Relaxed point defects in BeZn7Se8 (F-43m)

Each is one defect in a periodic cell, named by the atoms that it adds and removes. Nearby atoms may have rearranged, and its site needn't be the most stable one. Unless it was free, the lattice is the bulk crystal's, which may come from another functional.

Se in place of one Be atom (Be3Se33Zn28, charge +2), relaxed in r2SCAN+rVV10:
64
Lattice="0 11.1627 0 -11.1627 0 0 0 0 11.1627" pbc="T T T"
Zn -2.891 2.887 0.048
Zn -8.271 8.268 0.043
Se -0.001 11.161 0.004
Se -6.88 4.28 1.329
Se -4.265 6.898 1.341
Se -4.196 1.393 1.389
Se -1.388 4.194 1.386
Se -9.763 6.963 1.388
Se -1.434 9.721 1.438
Se -6.969 9.774 1.384
Se -9.667 1.495 1.536
Zn -5.589 2.796 2.792
Zn -8.363 5.57 2.794
Zn -2.792 5.581 2.79
Zn -5.583 8.373 2.79
Zn -2.875 0.066 2.875
Zn -0.052 2.887 2.89
Zn -11.09 8.277 2.879
Zn -8.273 11.108 2.891
Se -1.391 1.394 4.197
Se -4.183 4.187 4.181
Se -6.973 6.978 4.18
Se -9.765 9.767 4.198
Se -6.882 1.346 4.276
Se -9.816 4.278 4.275
Se -1.342 6.897 4.263
Se -4.261 9.82 4.261
Zn -11.16 -0.001 5.58
Be -5.569 0.012 5.568
Zn -8.373 2.791 5.582
Zn -2.795 2.797 5.59
Be -11.148 5.59 5.568
Zn -5.581 5.582 5.581
Zn -8.36 8.364 5.59
Zn -2.79 8.371 5.583
Se -4.279 1.345 6.881
Se -1.33 4.282 6.875
Se -9.814 6.879 6.878
Se -6.875 9.83 6.874
Se -9.771 1.387 6.977
Se -6.974 4.187 6.974
Se -4.181 6.978 6.973
Se -1.386 9.774 6.968
Zn -8.299 0.017 8.297
Zn -11.135 2.863 8.296
Zn -0.045 8.269 8.272
Zn -2.89 11.111 8.274
Zn -5.581 2.79 8.372
Zn -8.37 5.581 8.372
Zn -2.793 5.57 8.362
Zn -5.59 8.366 8.361
Se -1.544 1.501 9.662
Se -9.657 9.609 9.658
Se -6.977 1.384 9.768
Se -9.774 4.186 9.77
Se -4.278 4.28 9.814
Se -6.877 6.879 9.814
Se -1.39 6.963 9.763
Se -4.197 9.768 9.765
Zn -8.296 2.864 11.125
Be -5.57 5.589 11.146
Zn -2.878 8.28 11.09
Zn -5.58 0 11.16
Zn 0.001 5.582 11.161

Se in place of one Be atom (Be3Se33Zn28, charge +1, atomic moments summing to 0.7 μB), relaxed in r2SCAN+rVV10:
64
Lattice="0 11.1627 0 -11.1627 0 0 0 0 11.1627" pbc="T T T"
Zn 0 5.577 0
Se -0.279 0.279 0.283
Se -6.867 4.286 1.324
Se -4.26 6.886 1.332
Se -4.183 1.395 1.387
Se -1.382 4.162 1.38
Se -9.744 6.964 1.37
Se -6.957 9.747 1.369
Se -1.505 9.643 1.511
Se -9.571 1.517 1.583
Zn -5.591 2.789 2.791
Zn -8.365 5.567 2.787
Zn -2.784 5.572 2.783
Zn -5.574 8.363 2.786
Zn -2.882 0.022 2.879
Zn -11.156 2.867 2.879
Zn -11.082 8.265 2.867
Zn -8.239 11.088 2.886
Se -1.387 1.392 4.179
Se -4.182 4.184 4.18
Se -6.969 6.97 4.175
Se -9.752 9.756 4.194
Se -6.872 1.337 4.285
Se -9.814 4.291 4.29
Se -1.333 6.887 4.26
Se -4.283 9.814 4.28
Zn -11.158 0 5.574
Be -5.573 0.003 5.575
Zn -8.371 2.786 5.582
Zn -2.789 2.79 5.586
Be -11.147 5.595 5.574
Zn -5.58 5.581 5.581
Zn -8.353 8.354 5.598
Zn -2.788 8.363 5.572
Se -4.283 1.34 6.869
Se -1.326 4.287 6.866
Se -9.817 6.879 6.881
Se -6.871 9.827 6.871
Se -9.758 1.38 6.968
Se -6.972 4.185 6.971
Se -4.177 6.973 6.97
Se -1.368 9.747 6.951
Zn -2.88 11.09 8.234
Zn -11.129 2.855 8.28
Zn -11.139 8.316 8.318
Zn -8.319 11.14 8.318
Zn -5.579 2.788 8.37
Zn -8.372 5.582 8.37
Zn -2.788 5.568 8.365
Zn -5.595 8.36 8.357
Se -1.584 1.517 9.567
Se -1.376 6.963 9.748
Se -9.687 9.687 9.675
Se -6.967 1.381 9.757
Se -9.768 4.173 9.768
Se -4.291 4.292 9.815
Se -6.884 6.881 9.813
Se -4.189 9.761 9.752
Zn -8.281 2.855 11.129
Be -5.576 5.597 11.142
Zn -8.324 8.324 11.124
Zn -2.864 8.273 11.088
Zn -2.879 2.866 11.153
Zn -5.575 11.162 11.159

Zn in place of one Se atom (Be4Se31Zn29, charge +2), relaxed in r2SCAN+rVV10:
64
Lattice="0 11.1627 0 -11.1627 0 0 0 0 11.1627" pbc="T T T"
Zn -8.376 2.787 0.019
Be -5.578 5.584 0.014
Zn -2.79 8.372 0.077
Se -9.837 1.324 1.331
Se -6.9 4.262 1.324
Se -4.265 6.897 1.323
Se -1.316 9.848 1.329
Se -4.189 1.394 1.396
Se -1.392 4.188 1.376
Se -9.768 6.974 1.398
Se -6.973 9.771 1.377
Zn -2.794 5.585 2.746
Zn -5.577 8.368 2.746
Zn -8.374 0.002 2.789
Zn -11.16 2.789 2.787
Zn -5.601 2.785 2.788
Zn -8.376 5.561 2.788
Zn -0.011 8.372 2.783
Zn -2.79 11.154 2.784
Se -1.393 1.38 4.184
Se -4.146 4.183 4.187
Se -6.979 7.016 4.187
Se -9.782 9.766 4.183
Se -4.291 9.825 4.25
Se -6.908 1.327 4.258
Se -9.836 4.254 4.257
Se -1.336 6.87 4.25
Zn -2.576 8.586 5.337
Zn -5.773 5.389 5.39
Zn -11.16 0.001 5.587
Be -5.576 0.027 5.577
Zn -2.792 2.737 5.595
Zn -8.376 2.787 5.572
Be -11.134 5.586 5.579
Zn -8.423 8.37 5.596
Se -4.263 1.316 6.905
Se -1.335 4.257 6.87
Se -9.845 6.899 6.905
Se -6.904 9.827 6.871
Se -9.767 1.397 6.978
Se -6.974 4.186 7.017
Zn -4.196 6.965 6.987
Se -1.399 9.763 7.014
Zn -2.794 0.051 8.374
Zn -5.577 2.742 8.376
Zn -0.012 2.784 8.373
Zn -8.417 5.584 8.375
Zn -11.11 8.369 8.374
Zn -8.379 11.151 8.372
Zn -2.601 5.362 8.566
Zn -5.798 8.559 8.564
Se -1.325 1.33 9.837
Se -6.984 1.381 9.77
Se -9.781 4.18 9.77
Se -4.29 4.247 9.83
Se -6.915 6.872 9.829
Se -1.405 7.018 9.764
Se -9.83 9.836 9.837
Se -4.144 9.756 9.765
Be -11.152 0.009 11.161
Zn -5.576 0.002 11.16
Zn -2.789 2.779 11.16
Zn -11.161 5.588 11.161
Zn -8.381 8.372 11.16

Zn in place of one Se atom (Be4Se31Zn29, charge +4), relaxed in r2SCAN+rVV10:
64
Lattice="0 11.1627 0 -11.1627 0 0 0 0 11.1627" pbc="T T T"
Zn -8.389 2.774 0.011
Be -5.602 5.561 0.017
Zn -5.777 0.147 0.158
Zn -11.016 5.385 0.156
Zn -2.815 8.349 0.233
Se -9.848 1.314 1.317
Se -6.919 4.243 1.305
Se -4.301 6.861 1.336
Se -1.31 9.853 1.319
Se -4.196 1.394 1.388
Se -1.441 4.154 1.39
Se -9.769 6.966 1.387
Se -7.008 9.722 1.391
Zn -8.388 0.004 2.78
Zn -11.158 2.774 2.78
Zn -5.625 2.779 2.778
Zn -8.383 5.536 2.777
Zn -2.815 5.579 2.764
Zn -5.583 8.347 2.764
Zn -0.019 8.353 2.754
Zn -2.81 11.142 2.755
Se -6.924 1.314 4.239
Se -1.441 1.389 4.155
Se -9.849 4.238 4.239
Se -4.163 4.163 4.167
Se -1.327 6.857 4.221
Se -6.999 6.998 4.165
Se -9.773 9.722 4.156
Se -4.305 9.834 4.221
Zn -2.524 8.637 5.164
Zn -5.894 5.268 5.276
Zn -11.019 0.144 5.388
Be -5.591 0.032 5.547
Zn -8.38 2.783 5.549
Be -11.129 5.572 5.547
Zn -2.806 2.764 5.588
Zn -8.398 8.355 5.587
Se -1.319 4.242 6.842
Se -6.921 9.844 6.841
Se -4.295 1.336 6.862
Se -9.826 6.867 6.863
Se -9.771 1.39 6.963
Se -6.995 4.166 7.012
Se -1.378 9.785 6.953
Zn -0.025 2.763 8.34
Zn -8.399 11.137 8.34
Zn -2.826 0.215 8.352
Zn -5.587 2.744 8.36
Zn -8.417 5.575 8.359
Zn -10.948 8.336 8.352
Zn -2.524 5.155 8.639
Zn -2.619 8.545 8.551
Zn -6.01 8.641 8.641
Se -7.013 1.381 9.73
Se -9.782 4.15 9.729
Se -1.322 1.332 9.834
Se -4.316 4.222 9.834
Se -6.94 6.846 9.834
Se -1.385 6.953 9.785
Se -9.83 9.84 9.834
Se -4.209 9.778 9.785
Zn -2.814 2.76 11.14
Zn -8.402 8.349 11.14
Be -11.15 0.012 11.152

Zn in place of one Se atom (Be4Se31Zn29, charge -2), relaxed in r2SCAN+rVV10:
64
Lattice="0 11.1627 0 -11.1627 0 0 0 0 11.1627" pbc="T T T"
Zn -2.726 2.782 0.014
Zn -11.138 5.446 0.016
Be -5.542 5.631 0.014
Zn -2.805 8.304 0.02
Zn -8.386 8.449 0.034
Zn -8.221 2.565 0.338
Zn -10.083 1.247 0.885
Se -6.807 4.344 1.338
Se -1.382 9.793 1.275
Se -4.201 1.39 1.363
Se -4.247 6.899 1.365
Se -9.776 6.964 1.378
Se -1.203 3.966 1.493
Se -7.158 9.96 1.471
Zn -2.652 5.518 2.727
Zn -5.687 8.457 2.712
Zn -8.702 0.887 2.834
Zn -5.519 2.856 2.79
Zn -8.373 5.562 2.787
Zn -11.116 8.447 2.776
Zn -2.793 11.148 2.753
Zn -10.746 2.305 3.062
Se -9.703 9.901 4.093
Se -4.118 4.245 4.199
Se -1.285 6.931 4.215
Se -6.985 7.006 4.175
Se -4.284 9.832 4.215
Se -1.476 1.342 4.266
Se -6.824 1.442 4.312
Se -9.817 4.292 4.309
Zn -8.434 8.435 5.519
Zn -2.805 8.356 5.508
Be -5.587 0.01 5.551
Zn -2.79 2.803 5.623
Zn -8.33 2.861 5.645
Be -11.138 5.611 5.573
Zn -5.581 5.612 5.57
Zn -0.003 11.1 5.584
Se -4.282 1.326 6.863
Se -1.293 4.274 6.909
Se -9.819 6.916 6.879
Se -6.917 9.845 6.87
Se -9.765 1.399 6.964
Se -6.931 4.255 7.039
Se -4.184 6.998 6.981
Se -1.416 9.706 6.966
Zn -2.888 11.118 8.289
Zn -11.14 2.795 8.412
Zn -5.524 2.79 8.38
Zn -8.436 5.586 8.436
Zn -2.788 5.565 8.368
Zn 0 8.297 8.36
Zn -5.654 8.369 8.367
Zn -8.373 11.156 8.381
Se -1.461 1.301 9.684
Se -6.916 1.394 9.71
Se -9.67 4.081 9.839
Se -1.372 6.903 9.797
Se -4.205 9.715 9.766
Se -9.886 9.79 9.763
Se -4.223 4.268 9.865
Se -6.932 6.933 9.872
Be -0.21 11.089 10.976
Zn -5.644 11.104 11.157

Zn in place of one Se atom (Be4Se31Zn29, charge -4), relaxed in r2SCAN+rVV10:
64
Lattice="0 11.1627 0 -11.1627 0 0 0 0 11.1627" pbc="T T T"
Be -5.609 5.556 0.004
Zn -2.863 8.299 0.009
Zn -8.375 8.376 -0.001
Zn -8.654 2.511 0.892
Se -4.303 6.86 1.314
Se -1.417 9.749 1.255
Zn -10.271 0.892 1.364
Se -4.209 1.382 1.382
Se -1.442 4.236 1.388
Se -6.865 4.3 1.39
Se -9.783 6.956 1.382
Se -6.927 9.721 1.389
Zn -8.254 0.486 2.493
Zn -10.678 2.908 2.496
Zn -2.699 0.052 2.774
Zn -5.543 2.839 2.831
Zn -8.325 5.623 2.833
Zn -2.793 5.613 2.788
Zn -5.548 8.371 2.788
Zn -11.112 8.467 2.772
Se -1.248 1.53 4.018
Se -9.636 9.918 4.018
Se -4.12 4.207 4.248
Se -1.293 6.948 4.228
Se -6.955 7.045 4.248
Se -4.216 9.87 4.232
Se -6.798 1.371 4.346
Se -9.794 4.369 4.346
Zn -11.115 0.051 5.412
Zn -2.785 8.377 5.539
Be -5.532 0.029 5.605
Zn -2.696 2.677 5.553
Zn -8.344 2.823 5.594
Be -11.136 5.635 5.606
Zn -5.586 5.578 5.596
Zn -8.489 8.47 5.552
Se -4.256 1.346 6.905
Se -1.293 4.255 6.903
Se -9.818 6.911 6.906
Se -1.355 9.81 6.874
Se -6.911 9.871 6.904
Se -9.766 1.399 6.962
Se -6.961 4.204 7.033
Se -4.173 6.993 6.988
Zn -0.008 8.353 8.289
Zn -2.813 11.158 8.289
Zn -8.34 0.05 8.432
Zn -5.674 2.65 8.443
Zn -11.114 2.826 8.432
Zn -8.516 5.49 8.444
Zn -2.795 5.509 8.368
Zn -5.655 8.37 8.37
Se -1.408 1.305 9.74
Se -1.408 6.968 9.722
Se -9.86 9.756 9.74
Se -4.194 9.755 9.722
Se -4.294 4.229 9.825
Se -6.937 6.871 9.825
Se -7.135 1.481 9.936
Se -9.683 4.028 9.938
Be -0.131 11.035 10.992
Zn -0.002 5.513 11.093
Zn -5.65 11.16 11.093
Zn -2.789 2.789 11.161

Zn in place of one Se atom (Be4Se31Zn29, charge +3, atomic moments summing to 0.5 μB), relaxed in r2SCAN+rVV10:
64
Lattice="0 11.1627 0 -11.1627 0 0 0 0 11.1627" pbc="T T T"
Be -11.145 0.017 0.006
Zn -8.378 2.784 0.014
Be -5.59 5.572 0.01
Zn -5.672 0.056 0.06
Zn -11.106 5.49 0.06
Zn -2.79 8.374 0.154
Se -9.836 1.327 1.332
Se -6.909 4.253 1.316
Se -4.276 6.886 1.325
Se -1.305 9.857 1.341
Se -4.184 1.376 1.382
Se -1.418 4.183 1.394
Se -9.787 6.978 1.381
Se -6.978 9.744 1.394
Zn -8.378 0.001 2.787
Zn -11.161 2.785 2.788
Zn -5.609 2.767 2.77
Zn -8.395 5.553 2.77
Zn -2.809 5.592 2.767
Zn -5.57 8.354 2.767
Zn -0.011 8.37 2.791
Zn -2.792 11.151 2.791
Se -6.916 1.318 4.249
Se -1.419 1.397 4.185
Se -4.16 4.167 4.169
Se -1.333 6.872 4.248
Se -6.996 7.002 4.169
Se -9.765 9.743 4.186
Se -4.291 9.829 4.248
Se -9.844 4.247 4.25
Zn -5.871 5.292 5.301
Zn -2.613 8.549 5.316
Zn -11.106 0.056 5.493
Be -5.584 0.025 5.566
Zn -8.392 2.77 5.562
Zn -2.802 2.771 5.603
Be -11.137 5.578 5.566
Zn -8.391 8.36 5.603
Se -4.273 1.328 6.889
Se -1.329 4.266 6.871
Se -9.833 6.888 6.889
Se -6.896 9.834 6.871
Se -9.784 1.379 6.979
Se -6.996 4.167 7.011
Se -1.398 9.764 7.026
Zn -3.078 8.085 8.087
Zn -2.79 0.155 8.377
Zn -5.573 2.756 8.366
Zn -0.012 2.789 8.367
Zn -8.405 5.589 8.367
Zn -11.008 8.372 8.376
Zn -8.374 11.151 8.367
Zn -2.654 5.358 8.508
Zn -5.804 8.508 8.508
Se -6.986 1.391 9.75
Se -9.771 4.176 9.75
Se -4.291 4.252 9.825
Se -6.909 6.872 9.826
Se -1.396 7.024 9.764
Se -4.139 9.767 9.764
Se -1.312 1.35 9.852
Se -9.812 9.85 9.852
Zn -2.799 2.787 11.16
Zn -8.375 8.364 11.16

Zn in place of one Se atom (Be4Se31Zn29, charge -1, atomic moments summing to 0.5 μB), relaxed in r2SCAN+rVV10:
64
Lattice="0 11.1627 0 -11.1627 0 0 0 0 11.1627" pbc="T T T"
Zn -2.722 2.791 0.048
Zn -0.006 5.486 0.045
Be -5.556 5.606 0.016
Zn -2.814 8.347 0.026
Zn -5.676 11.142 0.048
Zn -8.367 8.44 0.054
Zn -9.914 1.272 0.938
Se -6.886 4.279 1.296
Se -1.327 9.84 1.26
Se -4.197 1.392 1.38
Se -4.252 6.903 1.361
Se -9.768 6.963 1.382
Se -1.173 3.959 1.508
Se -7.198 9.98 1.509
Zn -2.679 5.495 2.722
Zn -0.007 8.391 2.746
Zn -5.666 8.479 2.714
Zn -5.595 2.802 2.777
Zn -8.363 5.566 2.783
Zn -2.776 11.154 2.757
Zn -8.86 0.565 3.1
Zn -10.667 2.363 3.072
Se -1.422 1.361 4.231
Se -4.156 4.198 4.157
Se -1.315 6.906 4.21
Se -6.962 7.004 4.157
Se -9.798 9.751 4.218
Se -4.261 9.844 4.213
Se -6.871 1.381 4.31
Se -9.788 4.3 4.318
Zn -5.562 5.599 5.544
Zn -2.801 8.361 5.511
Be -5.568 0.008 5.558
Zn -2.793 2.795 5.593
Zn -8.303 2.863 5.647
Be -11.152 5.607 5.563
Zn -8.366 8.375 5.587
Zn -0.062 11.097 5.635
Se -4.258 1.324 6.878
Se -9.762 1.397 6.948
Se -1.319 4.28 6.88
Se -9.836 6.917 6.879
Se -6.888 9.845 6.885
Se -6.908 4.255 7.032
Se -4.176 6.985 6.963
Se -1.451 9.707 7.013
Zn -0.007 2.794 8.348
Zn -5.503 2.8 8.38
Zn -2.787 5.573 8.368
Zn -8.367 5.659 8.375
Zn -0.008 8.296 8.368
Zn -5.59 8.374 8.368
Zn -2.872 11.148 8.356
Zn -8.369 11.157 8.361
Se -1.394 1.323 9.738
Se -6.932 1.404 9.704
Se -9.757 4.225 9.697
Se -9.839 9.772 9.749
Se -1.395 6.93 9.813
Se -4.229 9.764 9.809
Se -4.206 4.262 9.876
Se -6.902 6.953 9.873
Be -0.095 11.071 10.924
Zn -8.368 2.792 11.114

Zn in place of one Se atom (Be4Se31Zn29, charge -3, atomic moments summing to 0.5 μB), relaxed in r2SCAN+rVV10:
64
Lattice="0 11.1627 0 -11.1627 0 0 0 0 11.1627" pbc="T T T"
Be -5.608 5.556 -0.001
Zn -2.874 8.291 -0.001
Zn -8.607 2.558 0.964
Se -4.305 6.86 1.315
Se -1.444 9.721 1.29
Zn -10.25 0.914 1.386
Se -4.204 1.391 1.383
Se -6.852 4.314 1.411
Se -1.465 4.28 1.358
Se -9.774 6.96 1.384
Se -6.886 9.699 1.357
Zn -8.164 0.412 2.386
Zn -10.752 3 2.387
Zn -2.723 0.055 2.785
Zn -5.545 2.824 2.842
Zn -8.342 5.62 2.844
Zn -2.794 5.635 2.801
Zn -11.111 8.443 2.784
Zn -5.531 8.37 2.802
Se -1.257 1.537 4.008
Se -9.628 9.908 4.007
Se -4.121 4.209 4.241
Se -6.955 7.043 4.243
Se -6.826 1.344 4.32
Se -9.82 4.338 4.321
Se -1.294 6.944 4.251
Se -4.22 9.869 4.252
Zn -11.114 0.05 5.397
Be -5.548 0.027 5.606
Zn -2.69 2.704 5.557
Zn -8.375 2.789 5.57
Be -11.137 5.617 5.606
Zn -5.591 5.572 5.6
Zn -2.788 8.375 5.571
Zn -8.46 8.475 5.556
Se -4.247 1.343 6.906
Se -1.284 4.241 6.918
Se -9.821 6.918 6.906
Se -1.344 9.819 6.874
Se -6.923 9.88 6.918
Se -9.78 1.386 6.962
Se -6.983 4.182 7.006
Se -4.183 6.982 6.994
Zn -2.79 0.001 8.302
Zn 0 8.373 8.303
Zn -8.367 0.052 8.442
Zn -5.668 2.677 8.433
Zn -11.113 2.8 8.443
Zn -8.489 5.497 8.433
Zn -2.796 5.504 8.368
Zn -5.66 8.369 8.369
Se -1.414 6.979 9.707
Se -4.184 9.752 9.708
Se -1.391 1.296 9.782
Se -4.295 4.225 9.824
Se -6.94 6.869 9.823
Se -9.869 9.773 9.782
Se -7.108 1.469 9.921
Se -9.696 4.057 9.922
Zn -5.612 0.002 11.083
Zn 0 5.554 11.083
Be -0.174 10.99 11.064
Zn -2.788 2.788 11.159
Zn -8.378 8.375 11.158

Be in place of one Se atom (Be5Se31Zn28, charge +2), relaxed in r2SCAN+rVV10:
64
Lattice="0 11.1627 0 -11.1627 0 0 0 0 11.1627" pbc="T T T"
Zn -2.781 8.381 0.002
Zn -2.659 2.664 0.082
Zn -8.372 2.792 0.06
Be -5.577 5.575 0.06
Zn -8.5 8.507 0.086
Se -9.839 1.321 1.332
Se -6.892 4.272 1.346
Se -4.252 6.915 1.308
Se -1.309 9.852 1.291
Se -4.237 1.419 1.377
Se -1.41 4.221 1.394
Se -9.744 6.93 1.378
Se -6.943 9.75 1.399
Zn -2.779 0.023 2.737
Zn -11.141 8.384 2.739
Zn -8.358 0.015 2.787
Zn -11.146 2.807 2.784
Zn -2.853 5.585 2.793
Zn -5.578 8.311 2.8
Zn -5.585 2.861 2.863
Zn -8.298 5.582 2.865
Se -1.39 1.411 4.172
Se -1.314 6.898 4.214
Se -9.749 9.767 4.175
Se -4.264 9.854 4.216
Se -6.883 1.332 4.27
Se -9.831 4.283 4.27
Se -4.215 4.3 4.314
Se -6.85 6.943 4.327
Zn -2.505 8.66 5.267
Zn -8.427 2.737 5.495
Be -5.546 0.01 5.594
Zn -11.108 0.052 5.568
Zn -2.769 2.822 5.572
Be 0.001 5.611 5.594
Zn -8.342 8.385 5.574
Zn -5.262 5.871 5.936
Se -4.222 1.329 6.885
Se -1.398 4.36 6.9
Se -9.838 6.937 6.882
Se -6.817 9.783 6.894
Se -9.74 1.435 7.019
Se -6.9 4.264 7.034
Se -1.357 9.801 6.98
Zn -3.056 5.793 8.09
Zn -5.438 8.179 8.16
Zn -5.584 2.654 8.378
Zn -0.071 2.86 8.357
Zn -8.513 5.578 8.373
Be -5.58 5.571 8.373
Zn -0.008 8.327 8.373
Zn -8.321 11.104 8.354
Zn -2.822 11.159 8.368
Se -1.521 6.954 9.656
Se -4.201 9.664 9.669
Se -1.319 1.311 9.79
Se -7.002 1.37 9.795
Se -9.793 4.167 9.798
Se -4.295 4.312 9.771
Se -6.852 6.858 9.773
Se -9.855 9.84 9.788
Be -11.147 0.014 11.138
Zn -0.07 5.605 11.096
Zn -5.568 11.099 11.1

Be in place of one Se atom (Be5Se31Zn28, charge +4), relaxed in r2SCAN+rVV10:
64
Lattice="0 11.1627 0 -11.1627 0 0 0 0 11.1627" pbc="T T T"
Zn -8.366 2.797 0.067
Be -5.539 5.626 0.138
Zn -2.77 8.394 0.071
Zn -2.579 2.584 0.155
Zn -8.579 8.585 0.157
Se -9.829 1.337 1.319
Se -6.875 4.287 1.324
Se -4.228 6.937 1.337
Se -1.294 9.871 1.301
Se -4.199 1.401 1.39
Se -1.376 4.226 1.37
Se -9.763 6.966 1.394
Se -6.94 9.793 1.372
Zn -8.353 0.046 2.772
Zn -2.757 0.011 2.765
Zn -11.122 2.814 2.77
Zn -5.569 2.82 2.778
Zn -8.341 5.595 2.777
Zn -2.776 5.62 2.756
Zn -11.156 8.406 2.768
Zn -5.543 8.392 2.754
Se -6.863 1.356 4.241
Se -1.362 1.417 4.153
Se -4.105 4.189 4.176
Se -9.808 4.301 4.239
Se -1.31 6.903 4.223
Se -6.977 7.063 4.173
Se -9.749 9.804 4.153
Se -4.26 9.857 4.222
Zn -5.797 5.372 5.232
Zn -2.484 8.682 5.249
Zn -8.507 2.658 5.405
Be -11.129 5.628 5.55
Zn -11.129 0.038 5.551
Be -5.535 0.036 5.551
Zn -2.738 2.76 5.581
Zn -8.405 8.429 5.58
Se -1.288 4.27 6.844
Se -6.894 9.876 6.843
Se -4.205 1.309 6.854
Se -9.858 6.962 6.851
Se -9.749 1.415 6.987
Se -1.361 9.805 6.974
Se -6.905 4.265 7.054
Zn -2.779 0.026 8.34
Zn -5.556 2.559 8.34
Zn -8.614 5.611 8.342
Zn -11.136 8.389 8.339
Zn -8.362 0.003 8.356
Zn 0 2.8 8.356
Zn -2.439 5.322 8.599
Zn -5.845 8.72 8.594
Be -5.936 5.236 8.714
Se -1.293 1.311 9.78
Se -6.999 1.391 9.792
Se -9.777 4.164 9.794
Se -4.304 4.298 9.777
Se -6.871 6.863 9.779
Se -1.385 7.048 9.762
Se -4.119 9.774 9.761
Se -9.851 9.872 9.781
Be -11.137 0.028 11.14
Zn -5.553 0.01 11.134
Zn -11.153 5.613 11.139

Be in place of one Se atom (Be5Se31Zn28, charge -2), loosely relaxed in r2SCAN+rVV10:
64
Lattice="0 11.1627 0 -11.1627 0 0 0 0 11.1627" pbc="T T T"
Zn -8.364 2.8 0.03
Zn -2.8 2.79 0.002
Zn -8.373 8.362 0.004
Se -9.847 1.316 1.314
Se -6.879 4.285 1.308
Se -4.259 6.905 1.321
Se -1.367 9.798 1.252
Se -4.202 1.393 1.395
Se -1.432 4.212 1.424
Se -9.772 6.958 1.391
Se -6.95 9.731 1.425
Zn -8.358 0.006 2.775
Zn -11.157 2.805 2.776
Zn -5.527 2.887 2.835
Zn -8.279 5.637 2.834
Zn -0.063 8.342 2.758
Zn -2.823 11.098 2.764
Zn -2.844 5.591 2.883
Zn -5.573 8.318 2.885
Se -1.399 1.374 4.126
Se -9.789 9.763 4.125
Se -6.892 1.363 4.206
Se -9.799 4.269 4.206
Se -1.323 6.938 4.27
Se -4.225 9.835 4.274
Se -4.267 4.305 4.352
Se -6.86 6.894 4.351
Be -5.565 0.025 5.527
Zn -11.083 0.079 5.548
Zn -8.327 2.833 5.534
Zn -2.807 2.783 5.52
Be -11.135 5.597 5.526
Zn -8.379 8.356 5.52
Zn -2.811 8.344 5.828
Zn -5.332 5.817 6.521
Se -1.204 4.145 6.802
Se -7.013 9.954 6.804
Se -4.257 1.324 6.902
Se -9.839 6.906 6.903
Se -9.706 1.453 6.968
Se -1.265 9.899 6.959
Se -7.008 4.152 7.061
Be -3.904 7.253 7.267
Zn -3.012 5.384 7.832
Zn -5.772 8.146 7.835
Zn -0.01 2.75 8.388
Zn -5.579 2.751 8.435
Zn -8.408 5.583 8.434
Zn -0.062 8.347 8.368
Zn -8.408 11.149 8.389
Zn -2.817 11.101 8.368
Se -1.525 6.874 9.609
Se -4.29 9.642 9.613
Se -6.988 1.343 9.814
Se -1.35 1.304 9.841
Se -9.82 4.176 9.812
Se -4.221 4.23 9.825
Se -6.932 6.94 9.828
Se -9.858 9.812 9.841
Be -5.566 5.595 11.107
Zn -0.102 5.632 11.134
Zn -2.837 8.326 11.052
Zn -5.53 11.066 11.138
Be -0.019 11.143 11.145

Be in place of one Se atom (Be5Se31Zn28, charge -4), loosely relaxed in r2SCAN+rVV10:
64
Lattice="0 11.1627 0 -11.1627 0 0 0 0 11.1627" pbc="T T T"
Zn -2.87 2.787 0.003
Zn -8.376 8.291 0.002
Be -0.003 11.158 0.001
Se -9.831 1.331 1.315
Se -6.89 4.272 1.281
Se -4.231 6.931 1.331
Se -1.325 9.837 1.348
Se -4.179 1.351 1.433
Se -1.364 4.168 1.364
Se -9.81 6.982 1.434
Se -6.995 9.796 1.363
Zn -5.603 2.785 2.754
Zn -0.001 2.783 2.801
Zn -8.377 5.558 2.755
Zn -2.725 5.595 2.801
Zn -5.566 8.438 2.801
Zn -8.38 11.16 2.8
Zn -0.095 8.298 2.879
Zn -2.865 11.067 2.879
Se -4.174 4.151 4.096
Se -7.01 6.988 4.096
Se -6.934 1.354 4.227
Se -1.399 1.37 4.192
Se -9.808 4.228 4.229
Se -9.792 9.763 4.193
Se -1.393 6.902 4.352
Se -4.26 9.769 4.354
Be -5.584 0.023 5.514
Be -11.14 5.578 5.514
Zn -5.249 5.913 5.51
Zn -2.78 2.848 5.586
Zn -8.314 8.38 5.586
Zn -8.381 2.78 5.667
Zn -0.101 11.062 5.67
Zn -3.455 7.706 6.21
Se -6.907 4.255 6.835
Se -4.234 1.358 6.898
Se -1.221 4.243 6.871
Se -9.804 6.926 6.899
Se -1.535 9.627 6.921
Se -6.921 9.942 6.869
Se -9.819 1.344 6.981
Be -4.684 6.478 7.452
Zn -2.757 5.892 8.037
Zn -5.274 8.406 8.032
Zn -5.525 2.937 8.322
Zn -8.223 5.637 8.324
Zn -0.009 8.43 8.348
Zn -2.733 11.152 8.348
Zn -8.366 0.002 8.374
Zn 0 2.794 8.375
Se -6.946 1.458 9.719
Se -9.704 4.215 9.716
Se -4.179 4.299 9.831
Se -6.861 6.983 9.833
Se -1.319 6.98 9.787
Se -4.182 9.84 9.786
Se -1.312 1.338 9.858
Se -9.821 9.851 9.857
Zn -5.59 0.041 11.15
Zn -11.117 5.571 11.15
Be -5.547 5.614 11.091
Zn -2.784 8.377 11.126
Zn -8.363 2.8 11.156
